Relaxed point defects in Sc2SeO5 (P21/c)

Each is one defect in a periodic cell, named by the atoms that it adds and removes. Nearby atoms may have rearranged, and its site needn't be the most stable one. Unless it was free, the lattice is the bulk crystal's, which may come from another functional.

Se in place of one O atom (O39Sc16Se9, charge +4), loosely relaxed in r2SCAN:
64
Lattice="7.8997 -5.2771 -0.018 7.8997 5.2771 -0.018 3.5145 0 10.3095" pbc="T T T"
O 7.884 -1.349 0.292
O 8.201 3.937 0.332
O 13.607 -0.63 0.755
O 5.328 -0.903 0.904
O 11.207 2.748 1.103
Se 4.18 1.924 1.34
Sc 7.264 0.151 1.476
Sc 15.576 0.174 1.538
Se 3.759 -1.005 1.693
Se 12.538 0.253 1.749
O 5.918 1.981 1.775
O 9.215 -3.604 1.855
O 8.918 1.427 1.887
O 13.786 1.543 1.933
O 12.606 -0.757 3.113
O 4.317 -1.335 3.277
O 7.317 -0.706 3.265
O 15.446 -0.713 3.297
Se 9.619 -2.968 3.436
Se 9.553 2.091 3.354
Sc 6.155 -2.336 3.701
Sc 6.295 3.032 3.735
O 10.627 -4.206 3.941
O 10.452 0.816 3.961
O 8.122 -3.306 4.211
O 8.103 1.96 4.299
O 5.589 1.39 4.824
O 13.476 1.38 4.839
Sc 4.113 -0.037 5.12
Sc 11.978 -0.004 5.126
Sc 7.293 0.156 5.1
Sc 15.222 0.21 5.141
O 13.77 -1.253 5.448
O 5.853 -1.264 5.467
O 11.164 -1.835 5.994
O 11.229 3.414 5.977
O 16.841 -0.66 6.096
O 8.819 -0.708 6.192
Sc 13.038 -2.812 6.641
Sc 13.104 2.429 6.687
Se 9.698 3.255 6.714
Se 9.62 -2.065 6.753
O 4.06 0.758 6.983
O 11.858 0.809 6.961
O 14.876 1.203 7.069
O 7.061 1.399 7.264
O 10.01 -1.5 8.349
O 10.123 3.859 8.308
O 12.989 -1.889 8.416
Se 15.236 0.39 8.53
O 13.127 3.359 8.468
Sc 4.036 -0.271 8.678
Sc 11.784 -0.226 8.65
Se 7.361 0.617 8.703
O 16.133 1.59 9.3
O 13.728 0.586 9.367
O 5.876 0.655 9.514
O 7.934 2.132 9.816
O 11.127 1.311 9.924
O 11.203 -3.979 9.966
Sc 9.689 -2.586 10.144
Sc 10.009 2.944 10.139
Sc 12.769 -2.744 10.168
Sc 13.029 2.365 10.242

Se in place of one O atom (O39Sc16Se9, charge +6), loosely relaxed in r2SCAN:
64
Lattice="7.8997 -5.2771 -0.018 7.8997 5.2771 -0.018 3.5145 0 10.3095" pbc="T T T"
O 7.885 -1.29 0.197
O 8.077 3.966 0.356
O 5.398 -0.875 0.92
O 13.487 -0.665 0.97
O 11.145 2.925 1.027
Se 12.452 0.664 1.13
Sc 7.226 0.224 1.377
Sc 15.519 0.2 1.549
Se 3.817 -0.881 1.658
O 13.733 1.696 1.723
O 8.908 -3.224 1.929
O 8.944 1.356 1.88
O 5.818 1.897 1.974
Se 12.01 -2.899 2.36
O 7.634 -1.082 3.103
O 4.282 -1.349 3.241
Se 8.968 -2.232 3.335
O 15.481 -0.675 3.315
O 12.486 -1.634 3.394
Se 9.72 1.84 3.359
O 3.488 1.24 3.465
Sc 5.977 -2.461 3.732
O 10.604 0.469 3.751
Sc 6.572 2.911 3.861
O 8.002 -3.224 4.309
O 8.305 1.697 4.358
O 13.441 1.265 4.813
O 5.789 1.301 4.936
Sc 12.062 -0.224 5.102
Sc 4.204 -0.012 5.105
Sc 15.295 0.212 5.146
O 5.884 -1.329 5.416
Sc 7.373 0.102 5.423
O 13.993 -1.311 5.549
O 9.002 -1.036 5.887
O 17.003 -0.482 6.046
O 11.253 3.425 5.992
O 11.36 -1.996 6.072
Sc 13.232 -2.892 6.718
Se 9.789 -2.294 6.675
Sc 13.006 2.392 6.692
Se 9.698 3.366 6.717
O 11.849 0.721 6.896
O 4.116 0.745 6.973
O 14.841 1.129 7.228
O 7.128 1.177 7.243
O 9.963 -1.557 8.248
O 10.087 3.921 8.333
O 13.137 -1.759 8.43
Se 14.925 0.108 8.542
O 13.035 3.299 8.465
Sc 11.684 -0.231 8.617
Sc 4.037 -0.259 8.692
Se 7.462 0.708 8.864
O 13.606 0.571 9.49
O 5.855 0.72 9.504
O 7.938 2.188 9.554
O 16.11 1.224 9.735
O 11.232 -3.927 9.946
O 11.004 1.334 9.942
Sc 9.795 -2.492 10.079
Sc 12.859 -2.734 10.163
Sc 9.782 2.936 10.151
Sc 12.888 2.448 10.275

Se in place of one O atom (O39Sc16Se9, charge -2), loosely relaxed in r2SCAN:
64
Lattice="7.8997 -5.2771 -0.018 7.8997 5.2771 -0.018 3.5145 0 10.3095" pbc="T T T"
Sc 6.294 -2.466 0.012
Sc 9.393 2.539 -0.016
Sc 6.135 2.763 0.073
O 8.059 -1.318 0.314
O 8.005 3.982 0.302
O 13.364 -0.552 0.827
O 5.434 -0.657 0.926
O 11.1 3.321 0.867
Se 11.596 -3.027 1.199
Sc 15.202 0.242 1.495
Sc 7.417 0.262 1.531
Se 3.879 -0.643 1.744
O 6.314 -3.242 1.825
O 9.016 -3.902 1.913
Se 11.965 -0.063 1.853
O 9.243 1.388 1.941
O 6.524 2.014 1.911
Se 9.703 -3.229 3.338
O 4.445 -1.346 3.275
O 12.344 -1.04 3.305
O 7.414 -0.703 3.296
O 15.246 -0.678 3.292
Se 9.616 2.108 3.461
Sc 6.284 -2.397 3.621
Sc 6.119 2.971 3.598
O 2.544 0.701 4.073
O 10.405 0.834 4.224
O 8.17 -3.346 4.313
O 8.113 1.993 4.299
O 5.511 1.339 4.765
O 13.48 1.351 4.833
Sc 4.125 -0.126 5.119
Sc 7.273 0.158 5.091
Sc 15.219 0.154 5.115
Sc 12.049 -0.075 5.155
O 5.882 -1.287 5.517
O 13.765 -1.3 5.525
O 11.164 -1.883 5.999
O 11.193 3.38 6.04
O 8.807 -0.761 6.197
O 8.831 4.477 6.198
Sc 13.071 -2.882 6.673
Sc 13.105 2.413 6.69
Se 9.659 -2.059 6.83
Se 9.667 3.171 6.844
O 3.962 0.742 6.955
O 11.926 0.766 7.015
O 6.977 1.232 6.955
O 14.9 1.236 7.076
O 13.08 -1.887 8.421
O 10.107 -1.39 8.359
O 13.047 3.368 8.443
O 10.064 3.836 8.382
Se 7.406 0.482 8.451
Se 15.327 0.567 8.609
Sc 3.952 -0.256 8.725
Sc 11.906 -0.221 8.763
O 8.474 1.671 8.934
O 8.289 -3.409 9.239
O 5.855 0.737 9.196
O 13.813 0.753 9.419
O 11.197 -3.957 9.891
O 11.22 1.317 9.964
Sc 12.932 -2.843 10.225

Se in place of one O atom (O39Sc16Se9, charge -4), loosely relaxed in r2SCAN:
64
Lattice="7.8997 -5.2771 -0.018 7.8997 5.2771 -0.018 3.5145 0 10.3095" pbc="T T T"
Sc 5.668 -2.569 0.109
Sc 6.337 2.759 0.05
O 11.593 2.839 0.311
O 8.138 4.001 0.344
O 8.204 -1.195 0.402
O 13.423 -0.615 0.87
O 5.589 -0.544 0.893
Se 3.856 -0.074 0.904
Se 11.677 -2.969 1.209
Sc 15.236 0.287 1.488
Sc 7.457 0.27 1.585
Se 11.944 -0.249 1.794
O 6.207 -3.311 1.87
O 6.548 2.052 1.931
O 8.991 -3.802 1.978
O 9.318 1.476 1.959
O 12.398 -1.03 3.328
O 7.38 -0.676 3.347
O 15.287 -0.656 3.314
Se 9.551 -3.131 3.466
O 4.317 -1.374 3.476
Se 9.682 2.138 3.504
Sc 6.014 -2.267 3.599
Sc 6.199 2.96 3.649
O 10.369 -4.42 4.155
O 10.444 0.813 4.212
O 8.16 1.987 4.322
O 8.086 -3.268 4.378
O 5.529 1.352 4.777
O 13.412 1.353 4.837
Sc 4.105 -0.16 4.99
Sc 15.153 0.188 5.11
Sc 12.037 -0.103 5.223
Sc 7.269 0.155 5.182
O 5.904 -1.274 5.608
O 13.764 -1.301 5.555
O 11.143 3.384 6.05
O 11.17 -1.89 6.099
O 8.845 -0.783 6.215
O 16.693 -0.765 6.21
Sc 13.104 -2.984 6.744
Sc 13.061 2.434 6.694
Se 9.653 -2.093 6.894
Se 9.636 3.194 6.861
O 3.932 0.727 6.955
O 11.871 0.776 7.045
O 14.826 1.21 7.036
O 7.024 1.277 6.99
O 12.984 -1.85 8.425
O 13.058 3.404 8.429
O 10.074 3.844 8.401
O 9.997 -1.461 8.467
Se 15.233 0.299 8.45
Se 7.418 0.472 8.606
Sc 3.941 -0.21 8.73
Sc 11.826 -0.226 8.821
O 8.58 1.665 8.931
O 16.497 1.243 8.969
O 5.756 0.896 9.096
O 13.826 0.687 9.385
O 11.155 -3.964 9.95
O 11.311 1.37 9.994
Sc 12.763 -2.8 10.235
Sc 13.165 2.546 10.27

Se in place of one O atom (O39Sc16Se9, charge +3, atomic moments summing to 0.7 μB), loosely relaxed in r2SCAN:
64
Lattice="7.8997 -5.2771 -0.018 7.8997 5.2771 -0.018 3.5145 0 10.3095" pbc="T T T"
O 8.013 -1.356 0.33
O 8.144 3.936 0.319
O 13.557 -0.591 0.697
O 5.442 -0.874 0.903
O 11.144 2.989 1.058
Sc 15.572 0.148 1.525
Sc 7.346 0.16 1.484
Se 3.861 -0.832 1.634
Se 12.509 0.316 1.692
O 5.915 2.02 1.761
O 9.332 -3.737 1.929
O 8.986 1.449 1.903
O 13.789 1.566 1.899
Se 4.089 2.049 1.872
O 12.564 -0.71 3.053
O 4.296 -1.245 3.23
O 7.281 -0.69 3.267
O 15.396 -0.728 3.289
Se 9.541 2.13 3.395
Se 9.588 -3.141 3.563
Sc 6.117 -2.314 3.69
Sc 6.243 3.01 3.732
O 10.43 0.857 4.02
O 7.975 -3.304 4.136
O 10.206 -4.5 4.312
O 8.057 1.952 4.278
O 5.51 1.38 4.793
O 13.437 1.376 4.828
Sc 11.963 -0.011 5.132
Sc 7.249 0.164 5.132
Sc 15.202 0.186 5.14
Sc 4.057 -0.046 5.153
O 13.723 -1.252 5.432
O 5.808 -1.275 5.457
O 11.17 -1.861 5.977
O 11.162 3.411 5.965
O 8.818 -0.758 6.162
O 16.657 -0.806 6.219
Sc 13.069 -2.843 6.657
Sc 13.071 2.43 6.679
Se 9.647 -2.076 6.769
Se 9.668 3.192 6.8
O 4.02 0.771 6.999
O 11.875 0.779 6.981
O 6.964 1.258 7.038
O 14.885 1.247 7.061
O 10.094 -1.479 8.347
O 10.176 3.892 8.317
O 13.063 -1.901 8.444
Se 15.296 0.468 8.534
Se 7.464 0.608 8.543
O 13.112 3.359 8.454
Sc 4.083 -0.248 8.714
Sc 11.87 -0.235 8.691
O 8.278 1.945 9.168
O 16.176 1.702 9.286
O 13.79 0.641 9.383
O 5.963 0.73 9.417
O 11.3 -3.955 10.017
O 11.174 1.306 9.951
Sc 9.812 -2.559 10.14
Sc 9.873 2.856 10.094
Sc 12.953 -2.78 10.213
Sc 12.991 2.419 10.244

Se in place of one O atom (O39Sc16Se9, charge +1, atomic moments summing to 0.7 μB), loosely relaxed in r2SCAN:
64
Lattice="7.8997 -5.2771 -0.018 7.8997 5.2771 -0.018 3.5145 0 10.3095" pbc="T T T"
Sc 6.28 -2.579 -0.01
O 8.043 -1.323 0.338
O 8.115 3.964 0.333
O 13.461 -0.639 0.79
O 5.36 -0.792 0.855
O 11.222 2.848 1.015
Sc 7.282 0.172 1.478
Se 3.788 -0.915 1.642
Sc 15.382 0.264 1.553
Se 11.983 -0.422 1.688
O 6.299 -3.371 1.837
Se 4.093 1.898 1.791
O 5.972 2.029 1.78
O 9.338 -3.744 1.936
O 8.981 1.418 1.915
O 4.342 -1.315 3.225
O 12.509 -0.906 3.254
O 7.296 -0.672 3.263
O 15.368 -0.713 3.303
Se 9.566 2.053 3.411
Se 9.671 -3.168 3.559
Sc 6.188 -2.389 3.597
Sc 6.228 2.993 3.728
O 10.391 0.737 4.046
O 8.078 -3.294 4.237
O 10.29 -4.548 4.278
O 8.086 1.95 4.302
O 5.533 1.361 4.8
O 13.463 1.358 4.826
Sc 4.116 -0.095 5.134
Sc 7.27 0.126 5.131
Sc 15.221 0.178 5.135
Sc 12.005 -0.037 5.156
O 5.845 -1.289 5.474
O 13.767 -1.277 5.485
O 11.189 -1.873 6.019
O 11.186 3.381 5.968
O 8.833 -0.759 6.202
O 16.699 -0.8 6.216
Sc 13.083 -2.867 6.674
Sc 13.112 2.425 6.675
Se 9.67 -2.065 6.842
Se 9.695 3.196 6.818
O 4.052 0.731 6.993
O 11.907 0.78 7.007
O 6.989 1.248 7.025
O 14.878 1.212 7.059
O 10.201 3.901 8.329
O 10.119 -1.431 8.384
O 13.092 -1.903 8.457
Se 7.505 0.637 8.544
O 13.135 3.346 8.466
Se 15.336 0.49 8.551
Sc 4.109 -0.249 8.739
Sc 11.897 -0.241 8.724
O 8.315 2.007 9.093
O 16.243 1.751 9.175
O 5.994 0.745 9.394
O 13.833 0.667 9.418
O 11.331 -3.956 9.963
O 11.187 1.314 9.957
Sc 9.889 2.878 10.146
Sc 12.947 -2.791 10.24
Sc 12.986 2.438 10.278

Se in place of one O atom (O39Sc16Se9, charge +5, atomic moments summing to 0.8 μB), loosely relaxed in r2SCAN:
64
Lattice="7.8997 -5.2771 -0.018 7.8997 5.2771 -0.018 3.5145 0 10.3095" pbc="T T T"
O 7.955 -1.27 0.259
O 8.109 3.934 0.348
O 5.411 -0.881 0.924
O 13.54 -0.619 0.925
Se 12.519 0.747 1.119
O 11.059 3.007 1.09
Sc 7.245 0.225 1.378
Sc 15.531 0.18 1.549
Se 3.825 -0.831 1.658
O 13.851 1.695 1.833
O 8.969 1.34 1.869
O 8.933 -3.223 1.977
O 5.806 1.899 1.974
Se 12.002 -2.895 2.353
O 7.639 -1.06 3.142
O 4.294 -1.315 3.239
O 15.498 -0.696 3.326
Se 8.969 -2.223 3.368
O 12.477 -1.615 3.365
Se 9.714 1.824 3.36
O 3.475 1.263 3.478
Sc 5.978 -2.46 3.721
O 10.542 0.435 3.797
Sc 6.556 2.917 3.861
O 7.998 -3.211 4.342
O 8.277 1.7 4.337
O 13.399 1.26 4.769
O 5.768 1.294 4.922
Sc 12.042 -0.235 5.105
Sc 4.193 -0.032 5.096
Sc 15.265 0.226 5.138
O 5.869 -1.328 5.422
Sc 7.352 0.098 5.415
O 13.951 -1.312 5.538
O 11.225 3.399 5.948
O 11.297 -2.021 6.038
O 8.946 -1.031 5.967
O 16.953 -0.516 6.066
Sc 13.173 -2.911 6.708
Se 9.751 -2.298 6.726
Sc 13.024 2.372 6.681
Se 9.697 3.344 6.722
O 11.858 0.697 6.896
O 4.093 0.707 6.966
O 14.889 1.272 7.089
O 7.093 1.186 7.235
O 9.976 -1.559 8.285
Se 14.859 0.016 8.256
O 10.13 3.903 8.321
O 12.959 -1.919 8.435
O 13.041 3.301 8.445
Sc 11.712 -0.253 8.637
Sc 4.062 -0.265 8.713
Se 7.486 0.725 8.845
O 13.62 0.542 9.347
O 5.906 0.682 9.539
O 7.944 2.215 9.531
O 11.007 1.328 9.943
O 16.179 1.448 9.899
O 11.287 -3.955 9.994
Sc 9.846 -2.496 10.129
Sc 12.899 -2.753 10.198
Sc 12.929 2.395 10.226
Sc 9.803 2.959 10.152

Se in place of one O atom (O39Sc16Se9, charge -1, atomic moments summing to 0.7 μB), loosely relaxed in r2SCAN:
64
Lattice="7.8997 -5.2771 -0.018 7.8997 5.2771 -0.018 3.5145 0 10.3095" pbc="T T T"
Sc 6.268 -2.501 0.014
Sc 9.417 2.53 -0.015
Sc 6.192 2.751 0.037
O 8.029 -1.325 0.31
O 8.019 3.964 0.31
O 13.426 -0.529 0.787
O 5.448 -0.666 0.889
O 11.063 3.357 0.966
Se 11.525 -2.707 1.152
Sc 15.259 0.24 1.511
Sc 7.415 0.255 1.534
Se 3.922 -0.607 1.722
O 6.247 -3.297 1.842
Se 12.01 -0.198 1.785
O 9.036 -3.867 1.91
O 9.237 1.377 1.93
O 6.44 1.983 1.898
O 4.41 -1.282 3.242
O 12.461 -0.968 3.294
O 7.397 -0.718 3.293
O 15.312 -0.696 3.303
Se 9.645 -3.195 3.372
Se 9.633 2.09 3.448
Sc 6.251 -2.395 3.621
Sc 6.206 2.946 3.621
O 2.547 0.753 4.057
O 10.451 0.816 4.172
O 8.138 -3.337 4.306
O 8.129 1.953 4.29
O 5.52 1.34 4.774
O 13.474 1.354 4.836
Sc 4.108 -0.102 5.133
Sc 7.266 0.138 5.105
Sc 15.211 0.149 5.13
Sc 12.049 -0.076 5.176
O 5.849 -1.287 5.493
O 13.776 -1.3 5.519
O 11.167 -1.889 5.994
O 11.184 3.38 6.025
O 8.81 -0.773 6.185
O 16.739 -0.785 6.182
Sc 13.076 -2.883 6.664
Sc 13.094 2.42 6.684
Se 9.66 -2.071 6.827
Se 9.665 3.174 6.836
O 3.977 0.737 6.972
O 11.911 0.774 7.014
O 6.962 1.21 6.991
O 14.883 1.235 7.078
O 13.049 -1.888 8.404
O 10.097 -1.409 8.359
O 13.068 3.364 8.45
O 10.079 3.822 8.378
Se 7.406 0.444 8.474
Se 15.318 0.569 8.606
Sc 3.965 -0.27 8.733
Sc 11.883 -0.221 8.754
O 8.483 1.607 8.995
O 8.24 -3.39 9.259
O 5.886 0.714 9.29
O 13.809 0.72 9.436
O 11.175 -3.979 9.901
O 11.233 1.323 9.97
Sc 12.871 -2.832 10.183

Se in place of one O atom (O39Sc16Se9, charge -3, atomic moments summing to 0.7 μB), loosely relaxed in r2SCAN:
64
Lattice="7.8997 -5.2771 -0.018 7.8997 5.2771 -0.018 3.5145 0 10.3095" pbc="T T T"
Sc 9.505 2.623 -0.003
Sc 6.179 -2.475 0.052
O 7.915 -1.281 0.303
O 8.042 4.021 0.307
Se 3.773 2.328 0.486
O 13.411 -0.627 0.919
O 3.135 -1.67 1.007
O 5.504 -0.635 1.001
Sc 15.197 0.258 1.514
Sc 7.479 0.277 1.616
O 9.066 -3.83 1.847
Se 3.993 -0.465 1.812
O 6.254 -3.262 1.893
Se 11.968 -0.268 1.9
O 6.411 1.955 1.934
O 9.331 1.423 1.991
Se 9.625 -3.194 3.334
O 4.408 -1.314 3.289
O 12.322 -1.277 3.341
O 15.254 -0.694 3.312
O 7.424 -0.716 3.367
Se 9.697 2.045 3.545
Sc 6.245 -2.371 3.662
Sc 6.2 2.9 3.675
O 2.588 0.77 3.96
O 8.17 -3.365 4.279
O 10.42 0.711 4.267
O 8.152 1.937 4.302
O 13.469 1.323 4.836
O 5.545 1.304 4.867
Sc 4.095 -0.102 5.136
Sc 15.174 0.115 5.15
Sc 12.082 -0.189 5.212
Sc 7.299 0.136 5.234
O 5.844 -1.295 5.544
O 13.81 -1.342 5.582
O 11.161 -1.948 6.005
O 11.195 3.371 6.048
O 8.89 4.539 6.102
O 8.768 -0.966 6.156
Sc 13.075 2.407 6.708
Se 9.668 -2.219 6.81
Se 9.642 3.208 6.815
Sc 13.146 -3.05 6.89
O 3.739 0.75 6.866
O 7.265 1.411 6.932
O 11.882 0.783 6.978
O 14.883 1.242 7.101
O 12.857 -1.676 8.346
O 10.021 -1.557 8.357
O 12.999 3.383 8.446
O 9.974 3.899 8.359
Se 7.696 0.803 8.629
Sc 3.902 -0.189 8.69
Sc 11.6 -0.111 8.746
Se 15.228 0.547 8.652
O 5.441 1.039 8.749
O 9.419 1.227 8.716
O 13.723 0.75 9.421
O 16.022 1.849 9.369
O 11 -3.968 9.927
Sc 12.742 -2.795 10.019
O 11.416 1.389 10.15
Sc 9.845 2.726 10.292

Se in place of one Sc atom (O40Sc15Se9, charge +3), loosely relaxed in r2SCAN:
64
Lattice="7.8997 -5.2771 -0.018 7.8997 5.2771 -0.018 3.5145 0 10.3095" pbc="T T T"
Sc 9.528 2.513 0.03
Sc 6.239 2.697 -0.004
O 8.077 -1.359 0.34
O 8.029 4.146 0.544
O 13.545 -0.614 0.849
O 11.217 -1.752 0.911
O 5.556 -0.848 1.018
O 3.166 -1.855 1.064
Se 15.247 0.269 1.433
Sc 7.436 0.24 1.578
Se 11.935 -0.45 1.69
O 9.031 -4.088 1.816
Se 4.004 -0.587 1.76
O 6.188 1.882 1.834
O 6.394 -3.583 1.879
O 9.215 1.428 1.928
O 15.229 -0.519 2.971
O 12.327 -1.16 3.177
O 4.4 -1.282 3.283
O 7.419 -0.724 3.342
Se 9.59 -3.332 3.379
Se 9.642 2.135 3.446
Sc 6.171 2.848 3.574
Sc 6.233 -2.336 3.697
O 2.519 0.678 4.065
O 10.443 0.838 4.141
O 8.093 2.01 4.229
O 8.145 -3.367 4.28
O 5.539 1.349 4.795
O 13.483 1.362 4.841
Sc 4.134 -0.106 5.191
Sc 12.015 -0.056 5.153
Sc 7.328 0.169 5.165
Sc 15.176 0.173 5.22
O 13.803 -1.287 5.384
O 5.885 -1.291 5.513
O 11.198 -1.878 5.989
O 11.21 3.412 6.113
O 16.744 -0.777 6.183
O 8.867 -0.727 6.237
Sc 13.108 -2.833 6.659
Sc 13.091 2.42 6.728
Se 9.688 -2.062 6.819
Se 9.674 3.209 6.891
O 11.944 0.744 7.005
O 4.024 0.789 7.021
O 14.906 1.234 7.083
O 6.984 1.259 7.089
O 10.167 -1.459 8.385
O 10.087 3.875 8.44
O 13.099 -1.882 8.458
O 13.029 3.384 8.529
Se 7.364 0.529 8.599
Se 15.353 0.576 8.618
Sc 4.002 -0.243 8.711
Sc 11.916 -0.2 8.759
O 8.265 -3.391 9.303
O 8.235 1.771 9.322
O 5.847 0.76 9.419
O 13.837 0.755 9.444
O 11.278 1.387 10.004
O 11.118 -4.122 10.136
Sc 9.822 -2.455 10.246
Sc 13.115 -2.663 10.27

Se in place of one Sc atom (O40Sc15Se9, charge +1), loosely relaxed in r2SCAN:
64
Lattice="7.8997 -5.2771 -0.018 7.8997 5.2771 -0.018 3.5145 0 10.3095" pbc="T T T"
Sc 9.499 2.529 -0.013
O 8.065 -1.312 0.301
O 8.061 3.967 0.37
O 5.493 -0.711 0.862
O 13.402 -0.732 0.9
O 11.053 -1.858 1.02
O 3.148 -1.845 1.05
Sc 15.293 0.314 1.444
Sc 7.413 0.247 1.496
Se 11.873 -0.563 1.691
Se 3.985 -0.547 1.699
O 6.224 -3.342 1.813
O 6.202 1.891 1.816
O 9.223 -3.908 1.878
O 9.198 1.43 1.908
O 4.431 -1.214 3.228
O 12.282 -1.234 3.238
O 7.396 -0.686 3.28
Se 9.641 -3.226 3.412
O 15.125 -0.627 3.378
Se 9.582 2.148 3.418
Sc 6.267 -2.328 3.543
Sc 6.115 2.766 3.547
O 2.537 0.747 4.13
O 10.465 0.895 4.116
O 8.103 -3.307 4.169
O 8.065 1.942 4.219
O 13.565 1.157 4.694
O 5.53 1.328 4.824
Se 14.957 0.05 4.976
Sc 7.302 0.108 5.141
Sc 4.093 -0.148 5.17
Sc 11.869 -0.121 5.157
O 13.801 -1.243 5.433
O 5.886 -1.357 5.452
O 11.236 -1.943 6
O 11.27 3.325 6.038
O 8.912 -0.789 6.114
O 8.841 4.271 6.208
Sc 13.114 -2.931 6.725
Sc 13.142 2.434 6.738
Se 9.701 -2.093 6.822
O 11.98 0.721 6.945
Se 9.748 3.075 6.88
O 4.05 0.728 7.011
O 7.013 1.197 7.063
O 14.883 1.337 7.121
O 10.139 -1.41 8.337
O 13.106 -1.91 8.431
O 10.172 3.819 8.4
O 13.11 3.384 8.466
Se 7.446 0.553 8.609
Se 15.336 0.581 8.574
Sc 11.952 -0.232 8.742
Sc 4.009 -0.255 8.772
O 16.189 1.843 9.288
O 8.269 1.856 9.265
O 5.929 0.725 9.419
O 13.833 0.714 9.449
O 11.274 1.329 9.949
O 11.259 -3.954 9.957
Sc 13.012 -2.744 10.278
Sc 9.827 -2.496 10.276
Sc 9.842 2.763 10.279

Se in place of one Sc atom (O40Sc15Se9, charge +2, atomic moments summing to 0.9 μB), loosely relaxed in r2SCAN:
64
Lattice="7.8997 -5.2771 -0.018 7.8997 5.2771 -0.018 3.5145 0 10.3095" pbc="T T T"
Sc 9.513 2.52 0.017
Sc 6.286 2.721 -0.007
O 8.063 -1.326 0.333
O 8.028 4.013 0.413
O 13.436 -0.671 0.859
O 11.113 -1.84 0.991
O 5.539 -0.821 0.983
O 3.157 -1.86 1.073
Se 15.233 0.287 1.526
Sc 7.424 0.246 1.564
Se 4 -0.583 1.75
Se 11.868 -0.522 1.7
O 6.201 1.897 1.839
O 9.097 -3.947 1.892
O 6.346 -3.532 1.89
O 9.209 1.425 1.929
O 15.208 -0.537 3.071
O 12.313 -1.193 3.205
O 4.413 -1.265 3.276
O 7.416 -0.719 3.336
Se 9.621 -3.247 3.437
Se 9.643 2.124 3.444
Sc 6.165 2.85 3.586
Sc 6.238 -2.336 3.698
O 2.548 0.736 4.096
O 10.44 0.821 4.138
O 8.101 2.006 4.24
O 8.141 -3.355 4.304
O 5.548 1.344 4.799
O 13.474 1.356 4.833
Sc 4.132 -0.102 5.188
Sc 12.019 -0.07 5.153
Sc 7.323 0.167 5.16
Sc 15.173 0.172 5.211
O 13.795 -1.291 5.411
O 5.887 -1.292 5.513
O 11.198 -1.888 6.002
O 11.203 3.394 6.07
O 16.749 -0.772 6.156
O 8.864 -0.741 6.216
Sc 13.109 -2.846 6.675
Sc 13.091 2.418 6.723
Se 9.687 -2.061 6.831
Se 9.674 3.212 6.867
O 11.943 0.742 6.999
O 4.038 0.766 7.017
O 14.903 1.233 7.083
O 6.994 1.255 7.081
O 10.149 -1.426 8.381
O 10.099 3.883 8.402
O 13.097 -1.892 8.454
O 13.059 3.376 8.501
Se 7.41 0.543 8.596
Se 15.357 0.566 8.614
Sc 4.014 -0.239 8.744
Sc 11.929 -0.212 8.759
O 8.279 -3.404 9.292
O 8.267 1.809 9.29
O 5.9 0.737 9.426
O 13.849 0.737 9.445
O 11.224 -3.98 10
O 11.281 1.355 9.991
Sc 9.846 -2.473 10.242
Sc 13.036 -2.722 10.274
